Relaxed surfaces of CoAl (P213)

Miller indices refer to the conventional cell with roughly a = 4.6 Å. A slab's termination, or an adsorbate's site, needn't be the most stable one. Unless it was free, the lattice is the bulk crystal's, which may come from another functional.

A (100) slab (24 Al and 24 Co atoms), relaxed in r2SCAN with the first 16 atoms held:
48
Lattice="6.4636 0 0 -0.0146 6.5549 0 0 0 26.3168" pbc="T T F"
Co 6.432 0.933 11.546
Co 3.193 4.211 11.546
Al 5.418 3.249 11.59
Al 2.179 6.527 11.59
Al 1.623 2.605 12.432
Al 4.848 5.882 12.432
Co 3.923 1.558 12.503
Co 0.684 4.835 12.503
Co 1.644 0.706 13.814
Co 4.868 3.983 13.814
Al 5.883 1.667 13.858
Al 2.644 4.944 13.858
Al 3.213 2.311 14.7
Al 6.438 5.589 14.7
Co 4.153 0.081 14.771
Co 0.914 3.358 14.771
Al 5.62 3.009 7.075
Al 2.381 6.286 7.075
Co 0.198 0.781 7.278
Co 3.423 4.058 7.278
Al 1.668 2.605 7.814
Al 4.893 5.883 7.814
Co 3.901 1.535 7.996
Co 0.662 4.813 7.996
Co 1.608 0.695 9.223
Co 4.832 3.972 9.223
Al 5.82 1.648 9.397
Al 2.581 4.925 9.397
Co 4.136 0.042 10.179
Al 3.185 2.29 10.18
Co 0.897 3.319 10.179
Al 6.41 5.567 10.18
Co 6.429 0.904 16.095
Al 5.426 3.235 16.138
Co 3.189 4.182 16.095
Al 2.186 6.512 16.138
Al 1.615 2.552 16.925
Al 4.84 5.83 16.925
Co 3.924 1.564 17.013
Co 0.685 4.841 17.013
Co 1.694 0.681 18.391
Al 5.851 1.621 18.418
Co 4.918 3.958 18.391
Al 2.612 4.898 18.418
Co 3.987 0.149 19.085
Co 0.748 3.427 19.085
Al 3.139 2.468 19.19
Al 6.364 5.745 19.19

A (210) slab (48 Al and 48 Co atoms), relaxed in r2SCAN with the first 32 atoms held:
96
Lattice="9.2159 0 0 -0.129 10.2524 0 0 0 24.8439" pbc="T T F"
Al 0.647 6.144 11.078
Al 5.255 6.144 11.078
Co 1.746 1.026 11.152
Co 6.354 1.026 11.152
Co 0.686 3.738 11.276
Co 5.294 3.738 11.276
Al 1.529 8.772 11.371
Al 6.137 8.772 11.371
Al 3.993 0.188 11.487
Al 8.601 0.188 11.487
Co 2.894 5.368 11.539
Co 7.502 5.368 11.539
Al 3.046 2.944 11.717
Al 7.654 2.944 11.717
Co 3.89 7.939 11.732
Co 8.498 7.939 11.732
Al 0.712 2.021 13.112
Al 5.32 2.021 13.112
Co 1.682 7.156 13.186
Co 6.29 7.156 13.186
Co 0.621 9.867 13.31
Co 5.229 9.867 13.31
Al 1.594 4.649 13.405
Al 6.202 4.649 13.405
Al 3.929 6.318 13.521
Al 8.537 6.318 13.521
Co 2.958 1.245 13.573
Co 7.566 1.245 13.573
Co 3.954 3.816 13.766
Co 8.562 3.816 13.766
Al 2.982 9.074 13.751
Al 7.59 9.074 13.751
Al 0.586 4.012 7.054
Al 5.194 4.012 7.054
Co 0.885 1.564 7.202
Co 5.493 1.564 7.202
Al 1.735 6.786 7.238
Al 6.343 6.786 7.238
Co 1.59 9.361 7.23
Co 6.198 9.361 7.23
Al 3.881 8.441 7.265
Al 8.489 8.441 7.265
Al 3.208 0.995 7.528
Al 7.816 0.995 7.528
Co 2.894 3.482 7.497
Co 7.502 3.482 7.497
Co 4.038 5.989 7.782
Co 8.646 5.989 7.782
Co 1.687 5.136 9.021
Co 6.295 5.136 9.021
Al 0.528 10.24 9.127
Al 5.136 10.24 9.127
Co 0.57 7.789 9.203
Co 5.178 7.789 9.203
Al 1.606 2.619 9.336
Al 6.214 2.619 9.336
Co 2.805 9.503 9.428
Co 7.413 9.503 9.428
Al 3.922 4.328 9.516
Al 8.53 4.328 9.516
Co 3.952 1.818 9.697
Co 8.56 1.818 9.697
Al 2.93 7.073 9.71
Al 7.538 7.073 9.71
Al 0.602 8.13 15.104
Al 5.21 8.13 15.104
Co 1.716 3.076 15.298
Co 6.324 3.076 15.298
Al 1.686 0.539 15.378
Al 6.294 0.539 15.378
Co 0.668 5.728 15.371
Co 5.276 5.728 15.371
Al 3.991 2.178 15.521
Al 8.599 2.178 15.521
Co 2.853 7.442 15.684
Co 7.461 7.442 15.684
Al 3.013 4.997 15.757
Al 7.621 4.997 15.757
Co 3.941 9.972 15.869
Co 8.549 9.972 15.869
Co 1.708 9.132 17.094
Co 6.316 9.132 17.094
Al 0.51 3.977 17.285
Al 5.118 3.977 17.285
Co 0.703 1.419 17.386
Co 5.311 1.419 17.386
Co 2.793 3.187 17.44
Co 7.401 3.187 17.44
Al 1.496 6.674 17.543
Al 6.104 6.674 17.543
Al 4.008 8.366 17.672
Al 8.616 8.366 17.672
Al 3.013 0.816 17.836
Al 7.621 0.816 17.836
Co 3.837 5.913 17.793
Co 8.445 5.913 17.793

A (110) slab (16 Al and 16 Co atoms), relaxed in r2SCAN:
32
Lattice="4.5357 0 0 0 6.5549 0 0 0 26.4856" pbc="T T F"
Al 3.796 4.119 7.339
Al 3.87 1.56 7.446
Co 1.5 2.811 7.404
Co 1.552 4.963 8.227
Co 3.849 6.126 8.582
Al 1.491 0.659 9.117
Co 2.704 2.667 9.314
Al 0.47 3.363 9.768
Al 2.798 4.902 10.338
Al 3.672 0.969 10.792
Co 0.538 5.654 10.81
Co 1.446 1.708 11.471
Co 3.728 3.197 11.748
Al 1.388 3.948 12.454
Co 2.742 5.886 12.486
Al 0.521 0.05 13.026
Al 2.788 1.629 13.459
Co 0.475 2.349 13.999
Al 3.656 4.286 14.031
Co 1.46 5.037 14.737
Co 3.713 6.526 15.014
Al 1.404 0.71 15.693
Co 2.806 2.581 15.675
Al 0.53 3.332 16.147
Al 2.738 4.871 16.717
Co 0.436 5.568 17.17
Al 3.759 1.021 17.368
Co 1.581 2.109 17.904
Co 3.82 3.271 18.258
Al 1.601 0.12 19.039
Al 1.529 4.116 19.146
Co 3.768 5.424 19.08

A (111) slab (32 Al and 32 Co atoms), relaxed in r2SCAN with the first 26 atoms held:
64
Lattice="6.5549 0 0 0.0144 11.1386 0 0 0 23.7001" pbc="T T F"
Co 1.549 2.734 9.892
Co 4.834 8.304 9.892
Al 3.237 1.121 10.582
Al 5.871 2.134 10.611
Al 2.304 4.934 10.59
Al 6.522 6.691 10.582
Al 2.601 7.704 10.611
Al 5.589 10.504 10.59
Co 0.919 0.499 11.378
Co 3.972 3.25 11.426
Co 0.072 4.45 11.392
Co 4.203 6.069 11.378
Co 0.702 8.819 11.426
Co 3.356 10.019 11.392
Al 1.654 2.701 12.274
Al 4.938 8.27 12.274
Co 4.819 0.859 12.524
Co 1.549 6.428 12.524
Al 2.587 0.259 13.243
Al 5.574 3.059 13.222
Al 3.237 4.815 13.214
Al 5.871 5.828 13.243
Al 2.304 8.628 13.222
Al 6.522 10.385 13.214
Co 0.919 4.193 14.01
Co 4.203 9.763 14.01
Al 4.906 0.854 7.163
Al 1.636 6.423 7.163
Co 4.871 4.596 7.353
Co 1.601 10.165 7.353
Al 2.259 1.212 8.063
Al 6.494 2.964 8.052
Al 2.638 4.005 8.064
Al 5.544 6.781 8.063
Al 3.224 8.533 8.052
Al 5.923 9.575 8.064
Co 0.044 0.718 8.723
Co 4.19 2.376 8.709
Co 0.66 5.083 8.749
Co 3.329 6.287 8.723
Co 0.92 7.945 8.709
Co 3.944 10.652 8.749
Al 4.924 4.568 9.681
Al 1.654 10.137 9.681
Co 0.692 1.411 14.042
Co 3.283 2.569 13.983
Co 3.977 6.98 14.042
Co 0.013 8.138 13.983
Al 4.91 0.854 14.801
Al 1.64 6.424 14.801
Co 4.892 4.654 15.323
Co 1.622 10.223 15.323
Al 6.547 2.92 15.849
Al 3.277 8.49 15.849
Al 2.258 1.322 15.862
Al 2.62 3.933 15.852
Al 5.543 6.892 15.862
Al 5.905 9.503 15.852
Co 6.514 0.568 16.526
Co 0.552 5.18 16.519
Co 3.243 6.137 16.526
Co 3.837 10.749 16.519
Co 4.363 2.24 16.614
Co 1.093 7.809 16.614

A (211) slab (24 Al and 24 Co atoms, net moment 1.2 μB), relaxed in r2SCAN with the first 16 atoms held:
48
Lattice="6.5549 0 0 0.0144 7.8962 0 0 0 24.4233" pbc="T T F"
Al 5.589 4.808 10.723
Co 0.702 2.941 10.95
Co 1.549 0.321 11.187
Co 3.356 4.084 11.318
Al 3.252 6.467 11.301
Al 4.938 2.141 11.566
Al 5.886 7.412 11.666
Co 0.933 5.615 11.844
Al 2.304 2.163 12.579
Co 3.972 0.296 12.806
Co 4.834 5.572 13.044
Co 0.072 1.439 13.174
Al 6.522 3.821 13.157
Al 1.668 7.392 13.422
Al 2.601 4.767 13.523
Co 4.203 2.97 13.701
Al 5.427 2.057 7.088
Co 0.926 0.571 7.301
Co 3.171 1.44 7.617
Al 3.153 3.827 7.633
Co 1.472 5.741 7.6
Al 4.874 7.426 7.769
Co 0.935 2.904 8.029
Al 5.871 4.693 7.974
Al 2.356 7.454 8.967
Co 3.976 5.576 9.05
Co 4.838 2.966 9.32
Co 0.053 6.671 9.328
Al 6.522 1.204 9.497
Al 1.657 4.752 9.729
Al 2.628 2.153 9.834
Co 4.258 0.35 9.975
Al 5.562 7.412 14.478
Co 0.719 5.568 14.672
Co 1.546 2.922 14.851
Al 3.264 1.171 15.039
Co 3.299 6.651 14.995
Al 4.95 4.75 15.217
Al 5.897 2.117 15.429
Co 0.947 0.3 15.587
Al 2.268 4.732 16.364
Co 3.999 2.979 16.556
Co 4.852 0.355 16.803
Co 6.515 4.009 16.877
Al 0.03 6.434 16.901
Al 1.671 2.123 17.077
Al 2.626 7.412 17.185
Co 4.337 5.601 17.329

A (201) slab (48 Al and 48 Co atoms), relaxed in r2SCAN with the first 36 atoms held:
96
Lattice="9.1954 0 0 0.1293 10.2708 0 0 0 25.823" pbc="T T F"
Co 0.708 9.039 10.674
Co 5.305 9.039 10.674
Co 3.035 5.248 11.079
Co 7.633 5.248 11.079
Co 1.656 2.69 11.272
Co 6.253 2.69 11.272
Al 3.06 9.425 11.473
Al 7.658 9.425 11.473
Al 1.583 7.032 11.712
Al 6.181 7.032 11.712
Al 3.901 3.087 12.064
Al 8.499 3.087 12.064
Al 0.716 0.603 12.349
Al 5.314 0.603 12.349
Co 3.926 7.326 12.584
Co 8.524 7.326 12.584
Co 0.643 4.906 12.709
Co 5.241 4.906 12.709
Co 2.97 1.115 13.114
Co 7.568 1.115 13.114
Co 1.72 8.826 13.307
Co 6.318 8.826 13.307
Al 2.995 5.291 13.507
Al 7.593 5.291 13.507
Al 1.518 2.898 13.747
Al 6.116 2.898 13.747
Al 3.966 9.224 14.099
Al 8.564 9.224 14.099
Al 0.781 6.74 14.383
Al 5.378 6.74 14.383
Co 3.862 3.192 14.619
Co 8.459 3.192 14.619
Co 0.578 0.772 14.743
Co 5.176 0.772 14.743
Co 3.035 7.251 15.149
Co 7.633 7.251 15.149
Co 2.969 3.286 7.208
Co 7.567 3.286 7.208
Co 1.606 1.032 7.257
Co 6.203 1.032 7.257
Al 3.301 7.397 7.547
Al 7.899 7.397 7.547
Al 1.423 5.182 7.625
Al 6.021 5.182 7.625
Al 3.869 1.051 8.055
Al 8.467 1.051 8.055
Al 0.867 8.963 8.269
Al 5.464 8.963 8.269
Co 0.776 2.925 8.441
Co 5.373 2.925 8.441
Co 3.788 5.279 8.446
Co 8.385 5.279 8.446
Co 3.113 9.323 8.978
Co 7.71 9.323 8.978
Co 1.716 6.896 9.234
Co 6.314 6.896 9.234
Al 3.078 3.293 9.541
Al 7.676 3.293 9.541
Al 1.562 0.891 9.717
Al 6.16 0.891 9.717
Al 3.973 7.189 10.073
Al 8.571 7.189 10.073
Al 0.774 4.764 10.265
Al 5.372 4.764 10.265
Co 3.888 1.179 10.547
Co 8.485 1.179 10.547
Co 1.67 4.72 15.361
Co 6.268 4.72 15.361
Al 2.935 1.145 15.568
Al 7.533 1.145 15.568
Al 1.633 9.071 15.755
Al 6.231 9.071 15.755
Al 3.931 5.074 16.128
Al 8.528 5.074 16.128
Al 0.703 2.64 16.35
Al 5.301 2.64 16.35
Co 3.966 9.318 16.641
Co 8.563 9.318 16.641
Co 0.721 6.936 16.825
Co 5.319 6.936 16.825
Co 2.941 3.049 17.349
Co 7.539 3.049 17.349
Co 1.554 0.649 17.436
Co 6.152 0.649 17.436
Al 3.084 7.234 17.582
Al 7.682 7.234 17.582
Al 1.579 4.975 17.816
Al 6.177 4.975 17.816
Al 3.844 0.916 18.151
Al 8.442 0.916 18.151
Al 0.997 8.831 18.277
Al 5.594 8.831 18.277
Co 3.907 4.809 18.599
Co 8.504 4.809 18.599
Co 0.927 2.725 18.677
Co 5.524 2.725 18.677

A (221) slab (56 Al and 56 Co atoms), relaxed in r2SCAN with the first 40 atoms held:
112
Lattice="10.2716 0 0 3.89 12.3173 0 0 0 24.4699" pbc="T T F"
Co 7.504 0.045 10.639
Co 9.449 6.203 10.639
Al 11.547 4.806 10.843
Al 13.492 10.965 10.843
Al 5.108 5.817 10.885
Al 7.053 11.975 10.885
Co 7.245 4.473 11.03
Co 9.19 10.631 11.03
Al 2.943 2.557 11.195
Al 4.888 8.715 11.195
Co 4.928 1.183 11.384
Co 6.872 7.341 11.384
Co 8.976 2.192 11.567
Co 10.921 8.35 11.567
Al 0.751 0.902 11.661
Al 2.696 7.061 11.661
Co 3.311 4.849 12.158
Co 5.256 11.008 12.158
Al 5.41 3.452 12.362
Al 9.242 4.463 12.404
Al 7.355 9.611 12.362
Al 11.187 10.621 12.404
Co 1.108 3.119 12.549
Co 3.053 9.277 12.549
Al 7.077 1.203 12.714
Al 9.022 7.361 12.714
Co 11.007 5.987 12.903
Co 12.952 12.146 12.903
Co 2.839 0.838 13.086
Co 4.784 6.996 13.086
Al 6.831 5.707 13.18
Al 8.776 11.865 13.18
Co 7.446 3.495 13.677
Co 9.391 9.654 13.677
Al 9.544 2.098 13.881
Al 3.105 3.109 13.923
Al 11.489 8.257 13.881
Al 5.05 9.267 13.923
Co 5.243 1.765 14.068
Co 7.188 7.923 14.068
Co 4.912 0.065 7.125
Co 6.857 6.224 7.125
Al 8.983 5.118 7.163
Al 10.928 11.276 7.163
Co 9.341 2.734 7.692
Co 11.285 8.893 7.692
Al 1.294 1.361 7.812
Al 3.238 7.52 7.812
Al 5.229 2.376 7.875
Al 7.174 8.535 7.875
Co 7.379 1.218 7.963
Co 9.324 7.376 7.963
Co 7.062 3.888 8.216
Al 4.99 5.232 8.223
Co 9.007 10.046 8.216
Al 6.935 11.391 8.223
Co 10.933 4.816 8.522
Co 12.878 10.974 8.522
Al 2.766 3.638 8.699
Al 4.711 9.797 8.699
Co 3.375 1.39 9.041
Co 5.32 7.549 9.041
Al 5.51 0.015 9.357
Al 9.335 0.956 9.377
Al 7.455 6.173 9.357
Al 11.28 7.114 9.377
Co 3.125 5.832 9.495
Co 5.07 11.991 9.495
Co 0.829 2.556 9.823
Al 9.077 3.887 9.754
Co 2.774 8.715 9.823
Al 11.022 10.045 9.754
Co 4.832 3.539 10.035
Co 6.777 9.697 10.035
Al 6.891 2.283 10.14
Al 8.836 8.442 10.14
Al 2.916 5.948 14.282
Al 4.861 12.107 14.282
Co 4.937 4.58 14.43
Co 6.882 10.739 14.43
Co 8.915 5.651 14.567
Co 10.86 11.809 14.567
Al 11.017 4.359 14.715
Al 12.962 10.518 14.715
Co 1.26 2.102 15.204
Co 3.205 8.26 15.204
Al 3.383 0.752 15.301
Al 5.328 6.91 15.301
Co 9.326 0.458 15.543
Al 7.252 1.758 15.501
Co 11.271 6.617 15.543
Al 9.197 7.916 15.501
Al 7.042 4.584 15.803
Al 8.987 10.743 15.803
Co 9.089 3.317 15.851
Co 11.034 9.475 15.851
Al 4.872 2.943 16.221
Co 2.783 4.166 16.24
Al 6.817 9.102 16.221
Co 4.728 10.325 16.24
Co 5.323 0.643 16.685
Co 7.268 6.802 16.685
Al 9.533 5.51 16.847
Al 11.478 11.668 16.847
Al 0.899 0.369 16.988
Co 4.988 5.344 17.017
Al 2.844 6.528 16.988
Co 6.933 11.503 17.017
Al 11.03 3.234 17.243
Al 12.975 9.393 17.243
Co 2.874 1.95 17.291
Co 4.819 8.109 17.291
